Relaxed structures: amorphous SiO2/HfO2 with an oxide layer of 50% Li and 50% Tm

Each slab has the added oxide between SiO2 below and HfO2 above. Learned potentials melted, quenched and relaxed it. DFT then relaxed only its middle, for up to 12 steps.

A slab (Hf24Li4O104Si24Tm4), relaxed in r2SCAN:
160
Lattice="10.5 0 0 0 10.5 0 0 0 28" pbc="T T F"
O 1.726 0.815 5.194
O 8.563 4.352 5.247
O 8.873 7.211 5.327
O 9.904 9.843 5.315
O 4.494 1.259 5.393
O 7.326 1.817 5.518
O 9.898 2.016 5.552
O 2.766 3.223 5.575
O 5.592 3.574 5.799
Si 0.227 0.651 5.856
Si 2.967 1.622 5.886
Si 8.563 2.838 5.933
Si 8.208 5.837 5.903
O 6.58 5.995 5.856
Si 5.797 2.002 6.061
O 1.761 5.754 6.08
Si 9.53 8.482 6.143
Si 2.728 4.519 6.529
Si 5.654 4.928 6.664
O 0.451 7.987 6.697
O 4.114 5.325 6.79
Si 1.43 6.865 7.231
O 8.553 8.902 7.356
O 0.432 0.506 7.472
O 2.876 1.287 7.48
O 8.455 3.114 7.547
O 8.64 5.703 7.474
O 5.712 1.647 7.631
O 2.188 3.916 7.944
O 2.737 7.598 7.861
O 6.353 4.644 8.111
Si 7.969 4.474 8.321
Si 1.719 0.686 8.455
O 0.811 6.047 8.483
O 6.681 10.021 8.774
Si 8.082 9.222 8.853
Si 6.124 1.074 9.122
O 4.742 8.566 9.109
Si 1.704 4.838 9.182
Si 3.129 8.444 9.169
O 2.301 9.842 9.155
O 1.179 1.714 9.503
O 7.375 7.897 9.616
O 3.194 5.261 9.682
O 9.295 9.739 9.778
O 8.241 4.63 9.883
O 7.365 1.803 9.974
O 4.811 1.328 10.126
Si 5.842 7.997 10.175
O 0.842 4.191 10.325
O 5.316 6.477 10.582
O 2.897 7.639 10.58
Li 6.498 4.926 10.703
Si 3.683 6.208 10.874
Si 0.922 1.644 11.061
O 9.944 2.373 11.289
Si 8.268 1.935 11.362
Tm 9.665 4.619 11.448
Si 9.58 9.914 11.38
O 5.748 8.894 11.525
O 0.532 0.133 11.565
Si 3.933 1.409 11.553
O 2.388 2.094 11.662
O 8.414 0.415 11.935
O 3.598 10.364 11.889
O 0.58 6.209 12.169
O 9.532 8.524 12.158
O 7.881 3.172 12.291
O 3.436 5.474 12.253
Si 4.566 9.284 12.596
O 4.68 2.188 12.754
Si 10.087 7.204 12.942
Li 3.307 3.764 13.045
O 8.752 6.185 13.003
O 3.8 8.034 13.234
O 6.09 6.361 13.676
Tm 2.326 6.467 13.784
O 5.266 9.934 13.917
Li 8.089 2.903 14.226
Si 7.576 6.161 14.204
O 0.348 7.652 14.276
Tm 5.39 1.434 14.662
O 2.433 4.477 14.661
O 7.437 1.172 14.887
O 7.806 4.716 14.941
O 7.862 7.602 14.994
Tm 5.324 7.88 14.956
Li 9.52 8.865 14.962
O 3.469 6.982 15.637
O 3.906 2.087 16.281
O 6.392 2.693 16.646
O 8.96 2.664 16.633
Hf 2.294 4.304 16.584
O 6.332 9.436 16.631
O 8.924 9.602 16.621
O 1.292 2.532 16.711
O 6.208 6.384 16.664
O 1.171 9.66 16.69
O 3.686 9.653 16.655
Hf 7.802 0.888 16.823
O 1.287 6.105 16.77
O 8.862 6.106 16.911
Hf 7.802 4.332 16.98
Hf 2.4 7.98 16.987
Hf 2.497 0.804 17.099
Hf 7.792 7.865 17.095
O 3.977 4.446 17.742
Hf 5.064 2.59 18.102
Hf 10.352 2.629 18.222
Hf 5.09 9.61 18.212
Hf 10.303 9.647 18.236
Hf 5.12 6.101 18.262
Hf 10.364 6.079 18.268
O 3.926 7.751 18.314
O 9.224 0.886 18.401
O 3.909 0.893 18.543
O 6.444 0.853 18.513
O 9.204 4.308 18.523
O 9.241 7.92 18.536
O 1.229 4.331 18.635
O 6.42 4.395 18.64
O 1.233 0.851 18.707
O 1.229 7.884 18.688
O 6.462 7.887 18.734
O 0.077 2.614 20.337
O 5.327 2.614 20.343
O 0.075 6.116 20.338
O 5.324 6.117 20.343
O 0.074 9.614 20.338
O 5.323 9.615 20.344
O 2.606 2.615 20.537
O 7.854 2.616 20.54
O 2.603 6.115 20.537
O 7.852 6.118 20.541
O 2.602 9.616 20.538
O 7.851 9.616 20.541
Hf 1.491 0.866 20.821
Hf 6.741 0.866 20.829
Hf 1.492 4.364 20.822
Hf 6.742 4.366 20.827
Hf 1.49 7.865 20.822
Hf 6.739 7.867 20.83
Hf 4.077 2.614 21.927
Hf 9.329 2.615 21.925
Hf 4.075 6.114 21.927
Hf 9.328 6.116 21.925
Hf 4.074 9.615 21.928
Hf 9.328 9.615 21.925
O 0.123 0.866 22.293
O 5.372 0.865 22.3
O 0.123 4.363 22.293
O 5.372 4.365 22.297
O 0.123 7.866 22.296
O 2.93 7.865 22.349
O 5.371 7.865 22.302
O 2.93 0.866 22.35
O 8.182 0.866 22.354
O 2.931 4.365 22.351
O 8.184 4.368 22.353
O 8.183 7.867 22.354

A slab (Hf24Li4O104Si24Tm4), relaxed in r2SCAN:
160
Lattice="10.5 0 0 0 10.5 0 0 0 28" pbc="T T F"
O 9.453 1.031 5.169
O 2.692 1.472 5.182
O 0.976 9.902 5.161
O 3.265 4.152 5.404
O 4.354 6.725 5.428
O 9.105 8.671 5.368
O 3.424 9.337 5.354
O 8.498 3.562 5.551
Si 9.963 10.041 5.681
O 0.69 3.065 5.8
O 5.934 4.643 5.839
Si 2.359 10.477 5.776
Si 2.338 2.895 5.932
O 8.193 6.123 5.895
Si 9.647 2.476 5.964
Si 4.397 5.188 6.042
Si 4.208 8.184 6.174
Si 7.524 4.675 6.279
Si 8.807 7.499 6.501
O 5.645 8.907 6.453
O 9.979 10.101 7.303
O 2.252 0.192 7.409
O 10.143 7.243 7.364
O 9.347 2.107 7.527
O 2.799 2.696 7.489
O 3.351 7.867 7.528
O 3.961 5.355 7.611
O 7.769 8.031 7.608
Si 6.704 9.219 7.638
O 7.481 0.161 7.655
O 7.533 4.379 7.866
Si 9.003 0.622 8.084
Si 2.952 1.328 8.353
Si 3.072 6.487 8.363
O 1.5 6.109 8.496
O 4.458 0.77 8.617
Si 0.347 7.226 8.805
Li 3.337 3.696 9.127
O 5.918 9.083 9.059
Si 6.578 4.486 9.175
O 5.204 3.464 9.339
O 1.245 8.499 9.27
O 6.137 5.958 9.45
O 9.235 0.597 9.652
O 2.392 1.964 9.746
O 3.431 6.993 9.897
Si 5.122 10.309 9.916
O 9.844 6.901 10
O 3.568 9.592 10.101
O 6.24 1.047 10.198
O 7.314 3.566 10.328
Si 2.509 8.412 10.3
Si 6.016 2.574 10.518
Tm 5.706 7.448 10.86
Si 9.668 0.839 11.208
O 0.791 0.726 11.34
Si 2.074 1.75 11.392
Si 9.133 6.648 11.441
O 5.589 9.582 11.426
O 7.708 7.374 11.506
O 9.27 2.351 11.63
O 9.236 5.038 11.609
O 2.064 8.407 11.81
O 5.396 2.712 12.008
O 1.73 3.175 12.036
Li 7.526 9.391 11.956
O 3.272 0.977 12.086
O 9.112 10.189 12.129
Li 0.332 9.324 12.436
Si 9.057 3.689 12.462
O 10.016 7.251 12.705
O 4.654 7.502 12.78
Tm 3.818 9.628 12.829
O 7.526 3.709 13.093
O 5.237 5.042 13.127
Si 5.893 3.587 13.257
Li 1.685 7.421 13.451
O 2.73 5.843 13.597
Si 4.278 6.238 13.714
O 9.876 3.727 13.88
Tm 1.616 4.076 13.936
O 2.212 9.188 14.218
Si 9.456 7.149 14.281
O 8.254 6.142 14.564
O 9.292 8.706 14.716
O 5.89 3.054 14.789
O 3.001 2.894 14.877
O 4.626 10.278 15.044
O 0.262 6.571 15.072
Tm 8.054 4.123 15.237
O 4.662 6.543 15.268
Hf 2.715 9.826 15.925
O 0.925 0.345 16.149
Hf 4.345 2.495 16.184
Hf 9.638 9.97 16.197
O 7.833 0.244 16.256
Hf 5.892 9.969 16.569
O 6.779 4.987 16.777
O 1.83 8.165 16.84
O 1.433 4.952 16.854
O 6.728 8.034 16.87
Hf 5.465 6.414 17.028
O 3.04 1.163 17.08
Hf 0.428 6.646 17.076
O 5.828 1.321 17.243
O 8.607 3.178 17.173
O 4.183 4.037 17.376
O 4.229 9.09 17.417
O 9.671 8.507 17.507
O 9.746 0.809 18.009
Hf 1.278 1.147 18.127
O 9.22 6.115 18.064
Hf 7.785 1.373 18.172
Hf 7.887 4.61 18.422
Hf 2.629 4.699 18.393
O 3.964 6.446 18.35
Hf 7.992 8.016 18.48
Hf 2.872 8.158 18.566
O 7.089 9.884 18.786
O 1.546 2.995 18.919
O 6.752 6.415 18.949
O 1.501 6.536 18.942
O 1.682 9.887 18.963
O 6.888 2.963 19.054
O 2.788 1.194 20.605
O 8.039 1.193 20.606
O 2.788 4.687 20.603
O 8.037 4.689 20.608
O 2.786 8.192 20.6
O 8.035 8.191 20.605
O 0.26 1.196 20.801
O 5.51 1.188 20.794
O 0.258 4.691 20.799
O 5.509 4.685 20.799
O 0.258 8.192 20.801
O 5.508 8.187 20.797
Hf 1.377 2.944 21.089
Hf 6.627 2.938 21.087
Hf 1.372 6.441 21.084
Hf 6.623 6.437 21.088
Hf 1.374 9.943 21.087
Hf 6.625 9.939 21.087
Hf 4.042 1.187 22.188
Hf 9.29 1.192 22.192
Hf 4.039 4.685 22.188
Hf 9.29 4.69 22.191
Hf 4.037 8.186 22.185
Hf 9.287 8.19 22.191
O 2.747 2.942 22.564
O 5.189 2.934 22.613
O 7.996 2.941 22.564
O 10.439 2.944 22.617
O 2.743 6.442 22.556
O 5.184 6.435 22.612
O 7.992 6.444 22.563
O 10.435 6.44 22.613
O 2.744 9.938 22.56
O 5.186 9.937 22.61
O 7.993 9.941 22.563
O 10.435 9.943 22.612

A slab (Hf24Li4O104Si24Tm4), relaxed in r2SCAN:
160
Lattice="10.5 0 0 0 10.5 0 0 0 28" pbc="T T F"
O 9.097 1.572 5.039
O 8.231 4.339 5.128
O 7.171 6.848 5.13
O 8.261 9.441 5.185
O 0.413 10.182 5.429
Si 9.341 0.075 5.69
Si 8.939 3.014 5.831
O 5.529 4.785 5.8
Si 7.1 5.345 5.81
Si 7.196 8.347 5.817
O 5.653 8.899 5.835
O 3.192 10.084 5.78
O 5.599 0.946 6.014
O 10.487 3.394 6.342
O 2.897 3.779 6.253
Si 4.717 10.113 6.4
Si 1.708 10.411 6.412
O 1.726 1.472 6.851
O 7.702 2.66 6.855
Si 1.526 3.075 6.916
Si 4.393 4.19 6.858
Si 6.295 1.896 7.152
O 9.164 0.213 7.308
O 7.702 8.119 7.347
O 7.541 5.536 7.369
O 5.116 2.912 7.554
O 1.435 9.415 7.669
O 4.487 10.1 8.009
O 4.138 5.215 8.091
O 6.744 0.899 8.343
Si 7.386 6.855 8.313
O 1.603 3.578 8.449
Si 8.28 0.438 8.629
O 5.848 6.997 8.812
Si 1.589 9.068 9.233
O 2.075 7.499 9.27
Si 4.938 5.788 9.355
O 7.982 9.576 9.478
O 8.929 1.519 9.607
Si 4.311 10.373 9.594
O 8.252 6.691 9.686
O 5.996 4.683 9.888
O 2.789 9.966 9.918
O 4.634 1.376 10.137
Si 1.752 3.629 10.075
O 0.281 9.272 10.104
O 5.356 9.407 10.368
O 1.479 5.185 10.519
O 3.939 6.213 10.543
Si 2.355 6.597 10.579
Si 6.915 9.608 10.691
O 0.672 2.662 10.773
O 3.141 3.24 10.82
Si 8.272 1.698 11.084
O 7.82 3.242 11.124
Si 6.604 4.256 11.313
Si 8.124 6.938 11.297
O 7.098 0.59 11.361
Si 4.314 2.295 11.449
O 7.291 8.32 11.609
O 1.836 7.28 11.932
O 5.399 3.434 12.043
O 7.212 5.662 12.008
O 9.518 6.985 12.058
Tm 0.425 8.89 12.137
O 9.38 1.384 12.171
Si 0.455 1.856 12.171
Li 0.494 5.834 12.197
O 1.187 0.445 12.474
O 4.156 1.318 12.713
O 0.575 2.744 13.5
Li 6.248 9.284 13.798
O 10.072 9.471 14.06
O 7.599 3.543 14.155
O 7.649 0.165 14.279
Si 4.171 0.924 14.344
Li 5.489 3.832 14.358
O 7.745 8.044 14.405
Li 9.701 3.608 14.487
Tm 7.702 5.849 14.451
Tm 0.698 0.855 14.73
Si 8.578 9.388 14.736
O 4.746 9.937 14.669
O 2.686 1.175 14.846
O 5.225 2.032 15.057
Hf 7.432 1.948 15.265
O 9.636 5.414 15.29
O 5.801 5.481 15.258
O 9.481 2.043 15.72
O 8.903 9.633 16.308
O 3.775 7.29 16.814
O 6.488 0.568 16.948
O 6.81 3.231 16.872
Tm 4.892 9.218 16.856
O 1.248 3.891 17.037
Hf 0.03 5.654 17.037
O 1.106 7.463 16.988
O 0.813 0.413 17.117
O 3.778 0.553 17.085
O 4.123 3.975 17.115
Hf 5.099 5.851 17.071
O 6.379 7.527 17.051
Hf 4.955 2.14 17.356
Hf 10.372 2.402 17.543
Hf 10.276 8.923 17.572
O 9.203 7.05 17.735
O 9.336 4.235 17.93
Hf 2.42 0.409 18.587
O 8.767 1.876 18.617
Hf 7.585 3.687 18.633
Hf 2.606 4.026 18.632
Hf 2.533 7.389 18.553
Hf 7.504 7.551 18.643
O 3.505 9.146 18.646
Hf 7.486 0.303 18.667
O 6.601 5.561 18.827
O 3.539 2.206 18.887
O 3.722 5.744 18.859
O 8.782 9.26 18.894
O 1.123 5.665 19.015
O 6.219 2.098 19.117
O 1.059 2.151 19.128
O 1.047 9.143 19.122
O 6.228 9.191 19.079
O 2.197 0.39 20.748
O 2.199 3.894 20.749
O 7.449 0.398 20.755
O 7.449 3.888 20.755
O 2.198 7.392 20.753
O 7.448 7.392 20.754
O 4.921 0.393 20.944
O 10.17 0.391 20.944
O 4.921 3.891 20.948
O 10.171 3.893 20.946
O 4.922 7.391 20.948
O 10.17 7.393 20.947
Hf 0.785 2.143 21.23
Hf 6.038 2.142 21.24
Hf 0.786 5.643 21.236
Hf 6.035 5.641 21.238
Hf 0.786 9.142 21.234
Hf 6.036 9.143 21.235
Hf 3.449 0.39 22.334
Hf 8.701 0.392 22.338
Hf 3.449 3.89 22.336
Hf 8.701 3.891 22.339
Hf 3.45 7.391 22.337
Hf 8.7 7.391 22.338
O 2.155 2.143 22.703
O 7.406 2.145 22.718
O 2.155 5.642 22.711
O 7.406 5.643 22.71
O 2.155 9.146 22.709
O 7.406 9.146 22.709
O 4.596 2.139 22.762
O 9.849 2.141 22.759
O 4.597 5.64 22.762
O 9.848 5.642 22.762
O 4.596 9.141 22.759
O 9.848 9.142 22.762

A slab (Hf24Li4O104Si24Tm4), relaxed in r2SCAN:
160
Lattice="10.5 0 0 0 10.5 0 0 0 28" pbc="T T F"
O 8.393 4.509 5.037
O 8.244 7.063 5.027
O 7.973 9.884 5.111
O 0.347 5.81 5.248
O 7.394 2.097 5.379
O 5.726 4.216 5.512
O 3.001 4.612 5.541
Si 9.213 5.822 5.563
O 9.852 1.128 5.715
Si 7.237 3.66 5.816
Si 8.248 0.815 5.888
Si 8.273 8.459 5.868
O 0.649 3.451 5.958
O 4.195 2.248 6.148
Si 1.443 4.853 6.051
Si 4.308 3.884 6.235
O 9.821 8.393 6.305
Si 0.405 1.994 6.595
O 1.873 1.411 6.846
O 1.326 9.439 7.115
Si 3.43 1.327 7.236
O 9.158 5.789 7.19
O 7.431 8.527 7.284
O 3.8 10.243 7.34
O 7.784 0.582 7.441
O 7.485 3.846 7.428
O 1.698 5.361 7.582
Si 0.031 8.687 7.708
O 4.382 4.26 7.839
O 3.086 7.684 7.902
O 10.147 2.132 7.991
Si 2.68 9.255 7.963
Si 8.338 4.94 8.286
Si 7.905 9.722 8.322
Si 1.965 6.646 8.521
O 0.535 7.417 8.578
O 3.798 1.893 8.708
O 9.495 9.501 8.652
O 7.237 5.807 9.065
Si 4.428 3.315 9.175
O 9.516 4.409 9.233
Si 9.76 2.82 9.4
O 2.398 9.688 9.509
O 7.109 9.613 9.708
O 5.833 2.993 9.882
O 8.335 2.342 10.002
O 2.446 6.311 10.025
Li 2.504 1.103 10.056
O 3.355 3.851 10.243
O 0.463 2.692 10.477
O 5.018 5.749 10.552
Si 6.619 5.87 10.552
Si 7.097 2.923 10.911
Si 3.475 5.342 10.88
O 4.924 8.668 10.875
Si 6.492 8.816 11.013
O 7.094 7.272 11.184
O 7.272 4.552 11.342
Tm 3.069 9.104 11.498
O 3.111 0.677 11.758
O 9.895 1.1 12.134
Si 0.156 2.515 12.093
O 7.037 1.996 12.2
O 2.989 5.435 12.357
O 6.911 9.608 12.354
Li 8.676 5.161 12.599
O 9.73 6.728 12.832
O 1.56 2.487 12.858
O 9.95 3.769 12.875
Hf 8.255 0.55 13.094
Si 2.651 1.332 13.156
Tm 1.296 6.235 13.288
O 2.328 8.039 13.306
Li 5.214 0.902 13.935
O 8.901 9.227 13.906
O 3.812 2.058 13.981
O 1.928 0.174 14.051
Si 9.245 7.634 14.097
O 4.51 9.605 14.189
O 7.789 6.99 14.613
Tm 6.533 8.914 14.62
O 6.909 0.565 14.684
O 9.193 1.656 14.665
O 1.649 4.74 14.817
O 7.801 4.038 14.923
Hf 10.015 3.509 15.039
Hf 2.789 9.091 14.977
Li 0.341 0.338 15.129
O 0.045 7.521 15.076
Hf 6.59 5.507 15.677
O 5.372 7.314 15.657
Tm 3.408 3.088 15.777
Hf 7.477 2.066 15.946
O 0.984 2.397 15.907
O 5.594 2.621 16.206
O 4.667 4.988 16.292
Si 1.489 5.421 16.293
O 10.375 5.201 16.432
O 2.079 6.909 16.456
O 1.431 9.748 16.502
O 9.084 3.034 16.91
O 3.831 9.072 16.875
O 9.106 8.98 16.951
O 6.461 9.076 16.957
Si 5.156 8.147 17.056
Hf 0.369 8.12 17.154
O 3.417 1.577 17.293
O 2.305 4.489 17.361
O 7.423 5.549 17.359
O 7.051 1.061 17.659
Hf 0.372 2.072 17.795
Hf 5.201 1.885 18.138
Hf 9.181 5.09 18.196
Hf 3.945 5.404 18.159
Hf 7.935 9.721 18.276
O 9.464 0.747 18.431
O 4.863 7.213 18.356
Hf 2.815 9.988 18.506
O 10.024 6.842 18.581
O 4.969 3.845 18.719
O 1.408 0.782 18.947
O 0.151 3.716 18.859
O 1.516 8.443 18.875
O 4.806 0.184 19.067
O 6.946 8.493 19.711
O 9.262 9.219 19.977
O 8.713 5.074 20.147
O 3.623 5.607 20.328
Hf 10.048 0.637 20.402
O 6.254 2.226 20.437
O 6.152 5.673 20.446
O 3.641 2.228 20.487
O 8.961 2.33 20.465
O 3.691 9.077 20.452
O 0.869 5.7 20.67
Hf 0.2 7.696 20.653
Hf 5.131 3.954 20.823
Hf 10.299 3.898 20.93
Hf 5.237 7.487 20.853
O 0.941 2.041 20.995
Hf 5.038 0.667 21.166
O 0.963 9.645 21.2
Hf 7.812 8.909 21.525
O 5.836 9.435 21.655
Hf 7.723 5.601 21.849
O 9.116 7.333 21.861
O 8.551 0.308 21.964
Hf 7.591 2.287 22.001
Hf 2.417 5.703 21.973
Hf 2.516 2.423 22.134
Hf 2.657 9.05 22.11
O 6.485 4.04 22.331
O 3.764 4.024 22.363
O 3.842 7.315 22.372
O 6.686 7.275 22.351
O 1.387 7.458 22.414
O 1.286 4.033 22.535
O 8.96 3.957 22.483
O 3.218 0.505 22.558
O 5.975 1.344 22.741

A slab (Hf24Li4O104Si24Tm4), relaxed in r2SCAN:
160
Lattice="10.5 0 0 0 10.5 0 0 0 28" pbc="T T F"
O 4.413 2.258 5.06
O 3.94 5.146 5.11
O 2.058 3.404 5.249
O 4.41 7.723 5.364
O 2.868 0.084 5.52
O 1.858 6.798 5.519
O 5.436 10.142 5.451
Si 3.628 3.621 5.594
O 9.622 7.086 5.568
O 7.02 7.79 5.726
Si 4.308 0.776 5.808
O 0.536 1.276 5.757
Si 3.434 6.524 5.846
O 0.703 9.109 5.938
Si 5.616 8.594 6.015
O 10.113 3.799 6.089
Si 0.883 2.815 6.178
O 7.891 5.193 6.198
Si 0.564 7.515 6.196
Si 8.194 6.815 6.319
Si 1.424 10.497 6.257
O 8.135 2.381 6.91
Si 8.693 3.921 6.863
O 3.928 3.719 7.182
O 4.317 1.161 7.4
O 3.536 6.479 7.456
O 5.439 8.671 7.632
O 1.507 2.741 7.694
O 0.491 7.145 7.792
O 1.609 0.13 7.879
O 6.822 0.281 7.928
O 8.406 7.182 7.9
Si 4.563 2.6 8.137
Si 7.302 1.797 8.194
O 6.127 2.892 8.235
O 8.848 4.271 8.423
Si 1.221 1.483 8.681
Si 9.74 7.282 8.838
Si 6.03 9.64 8.782
O 10.148 1.491 9.017
Si 3.794 6.21 8.999
O 5.39 5.936 9.196
O 9.914 8.695 9.561
O 4.767 10.243 9.625
O 4.35 2.235 9.738
O 7.805 1.891 9.767
O 3.026 5.001 9.809
O 3.378 7.532 9.822
O 7.062 9.025 9.843
O 2.122 1.584 9.989
Si 8.94 4.689 9.955
O 9.675 6.113 9.993
Si 3.559 0.705 10.349
Si 9.347 1.945 10.343
Li 6.036 2.843 10.549
O 7.41 4.679 10.511
O 2.42 9.879 10.521
Si 6.109 5.628 10.617
O 9.671 3.488 10.765
Si 2.606 8.372 10.933
O 6.563 6.989 11.289
O 5.068 4.606 11.39
Si 3.402 4.666 11.372
Si 7.061 8.527 11.391
Hf 10.194 9.471 11.407
O 9.619 0.917 11.516
O 1.201 7.867 11.545
O 4.08 0.644 11.967
O 8.536 8.588 12.031
O 2.6 3.583 12.193
O 3.069 6.005 12.307
O 3.671 8.459 12.303
O 6.089 9.444 12.286
Si 4.643 9.899 12.879
Si 3.93 7.019 13.239
O 0.514 9.82 13.176
Li 0.242 1.193 13.418
O 5.415 6.655 13.458
Tm 1.21 7.979 13.826
Hf 1.766 4.164 13.995
O 0.693 2.739 14.293
O 0.423 5.891 14.291
O 4.52 9.726 14.431
O 3.09 7.263 14.578
O 7.565 5.449 15.333
O 3.234 4.14 15.369
Hf 9.265 6.592 15.39
Tm 6.063 7.059 15.388
O 0.044 8.205 15.614
O 7.888 8.11 15.766
Li 2.195 6.559 16.002
O 2.021 0.26 17.041
O 5.449 5.735 17.01
O 5.74 0.344 17.087
O 9.401 5.743 17.125
O 2.217 8.109 17.105
O 5.612 8.272 17.099
O 9.183 10.298 17.145
Hf 7.415 4.466 17.191
Hf 0.539 9.405 17.248
Hf 3.91 4.312 17.259
Tm 3.871 9.517 17.252
O 8.532 2.978 17.378
O 2.16 5.396 17.393
Hf 7.321 9.519 17.361
O 5.849 3.272 17.617
Li 0.472 4.39 17.831
O 3.608 2.621 18.276
O 0.606 2.682 18.474
Hf 5.505 1.529 18.639
Tm 9.305 1.479 18.608
Hf 2.033 1.444 18.72
Hf 5.529 6.935 18.748
O 0.233 8.005 18.66
O 7.549 8.035 18.73
Hf 2.128 6.841 18.754
Hf 9.205 6.754 18.875
O 3.891 8.003 18.973
O 3.942 0.243 19.146
O 7.305 0.401 19.102
O 7.434 5.427 19.059
O 0.489 0.079 19.173
O 4.002 5.45 19.175
O 0.377 5.565 19.322
O 5.66 1.391 20.849
O 9.16 1.391 20.849
O 2.159 1.393 20.852
O 2.159 6.644 20.859
O 5.658 6.642 20.854
O 9.164 6.641 20.857
O 5.66 4.117 21.05
O 9.163 4.116 21.049
O 2.162 9.366 21.049
O 5.662 9.365 21.046
O 9.165 9.364 21.049
O 2.161 4.118 21.051
Hf 0.412 5.232 21.343
Hf 3.911 5.232 21.342
Hf 7.412 5.229 21.34
Hf 0.413 10.48 21.336
Hf 3.912 10.48 21.334
Hf 7.414 10.479 21.333
Hf 2.16 2.644 22.437
Hf 5.661 2.642 22.435
Hf 9.162 2.642 22.435
Hf 2.161 7.896 22.441
Hf 5.662 7.895 22.438
Hf 9.164 7.894 22.44
O 0.408 1.348 22.808
O 3.913 1.349 22.805
O 7.411 1.35 22.803
O 0.409 6.599 22.817
O 3.917 6.601 22.814
O 7.409 6.601 22.809
O 0.411 3.789 22.865
O 3.91 3.79 22.865
O 7.411 3.79 22.863
O 0.414 9.041 22.865
O 3.911 9.043 22.861
O 7.413 9.042 22.861

A slab (Hf24Li4O104Si24Tm4), relaxed in r2SCAN:
160
Lattice="10.5 0 0 0 10.5 0 0 0 28" pbc="T T F"
O 0.461 9.756 5.034
O 0.655 1.933 5.139
O 9.621 7.134 5.229
O 3.019 0.403 5.466
O 9.746 4.379 5.533
Si 1.363 0.512 5.643
Si 9.87 8.713 5.727
O 8.379 9.39 5.717
Si 10.28 2.947 6.124
O 5.738 10.232 6.146
Si 9.252 5.818 6.176
Si 4.124 10.233 6.524
O 7.651 5.815 6.582
O 3.642 8.702 6.584
O 8.962 2.128 6.662
O 4.944 6.432 6.66
Si 7.14 9.61 6.774
O 2.16 6.698 7.123
O 0.056 8.493 7.18
O 1.25 0.537 7.259
Si 3.674 7.267 7.295
O 0.745 3.134 7.439
Si 6.43 6.566 7.374
O 6.796 8.162 7.438
O 10.139 5.967 7.533
Si 0.728 7.141 7.775
O 7.773 0.113 7.888
O 4.055 0.388 8.017
Si 8.644 1.46 8.114
Si 0.999 1.764 8.296
O 10.059 1.305 8.941
O 6.143 5.999 8.896
O 3.961 7.389 8.89
O 7.892 2.641 8.991
O 2.272 1.848 9.289
Si 3.339 0.611 9.423
O 0.669 7.404 9.395
Si 4.866 6.362 9.809
O 2.476 9.867 9.993
O 4.117 5.016 10.31
O 4.634 0.688 10.354
Si 7.485 2.68 10.557
O 7.13 1.147 10.854
O 6.276 3.673 10.885
Si 0.26 7.554 10.969
O 5.486 7.043 11.111
Si 5.825 0.378 11.368
O 9.652 8.758 11.363
Si 4.776 4.042 11.478
O 8.733 3.021 11.641
Si 2.519 9.438 11.554
O 6.41 9.373 11.63
O 1.621 8.106 11.719
O 3.893 2.773 11.845
O 10.494 6.208 11.758
O 3.951 8.921 12.033
Li 9.475 4.827 12.155
Si 5.383 8.218 12.179
O 2.059 0.203 12.475
O 8.881 0.575 12.779
O 5.376 0.849 12.82
O 5.006 4.928 12.821
Li 1.706 6.426 12.85
Si 9.371 9.491 12.787
Si 8.854 2.201 13.094
Hf 3.732 1.829 13.686
O 5.633 7.779 13.702
O 0.255 9.571 13.677
O 8.36 8.733 13.836
O 7.525 2.448 13.945
O 10.07 2.827 13.949
O 3.135 6.437 14.092
O 3.22 3.673 14.219
Si 4.022 5.076 14.16
Si 1.687 10.412 14.197
Tm 6.844 0.365 14.382
O 1.642 1.598 14.519
O 3.297 10.144 14.453
O 7.819 5.598 15.025
O 5.119 1.801 15.159
Si 0.635 2.757 15.239
Hf 7.011 7.316 15.21
O 5.053 5.096 15.405
Tm 3.94 8.16 15.423
Tm 6.706 3.791 15.514
O 1.028 4.276 15.585
O 5.619 9.674 15.561
Tm 9.799 8.981 15.668
O 1.305 9.81 15.726
O 8.462 0.204 15.772
O 0.202 2.054 16.677
O 5.685 7.295 16.686
O 8.082 8.118 16.741
Hf 4.928 0.493 16.923
O 0.055 7.272 16.896
O 2.927 6.681 16.978
O 3.108 1.501 17.127
O 6.651 1.744 17.113
Hf 1.134 5.57 17.191
Li 4.781 5.664 17.282
O 3.502 9.406 17.38
O 7.211 4.332 17.503
Li 8.494 5.653 17.466
Hf 1.615 0.085 17.58
O 10.099 9.989 17.619
Hf 8.098 0.222 17.742
O 9.92 4.642 17.887
O 6.233 9.858 18.087
O 1.735 3.994 18.402
O 4.737 4.015 18.383
Hf 6.767 7.953 18.529
Hf 10.38 2.924 18.578
Hf 3.26 2.771 18.703
Hf 6.476 3.011 18.687
Hf 3.062 7.81 18.655
Hf 10.056 8.183 18.732
O 1.496 9.146 18.946
O 8.533 1.843 18.981
O 1.404 1.499 19.132
O 4.92 1.505 19.117
O 1.37 6.641 19.125
O 8.426 6.764 19.097
O 4.932 7.045 19.147
O 8.366 9.281 19.168
O 3.183 2.711 20.782
O 6.685 2.712 20.783
O 10.186 2.709 20.785
O 3.186 7.961 20.78
O 6.689 7.962 20.779
O 10.189 7.962 20.778
O 3.185 0.184 20.975
O 6.688 0.186 20.977
O 10.185 0.182 20.979
O 3.186 5.434 20.978
O 6.684 5.434 20.977
O 10.183 5.434 20.979
Hf 1.435 1.298 21.267
Hf 4.936 1.298 21.264
Hf 8.437 1.299 21.268
Hf 1.435 6.548 21.263
Hf 4.936 6.549 21.264
Hf 8.433 6.548 21.265
Hf 3.185 3.961 22.367
Hf 6.683 3.962 22.367
Hf 10.184 3.962 22.369
Hf 3.185 9.212 22.365
Hf 6.686 9.212 22.365
Hf 10.186 9.209 22.366
O 1.435 2.666 22.739
O 4.935 2.665 22.737
O 8.437 2.667 22.74
O 1.435 7.916 22.734
O 4.938 7.918 22.735
O 8.436 7.917 22.736
O 1.435 5.107 22.79
O 4.935 5.108 22.792
O 8.432 5.107 22.793
O 1.436 10.357 22.792
O 4.935 10.358 22.789
O 8.435 10.358 22.794
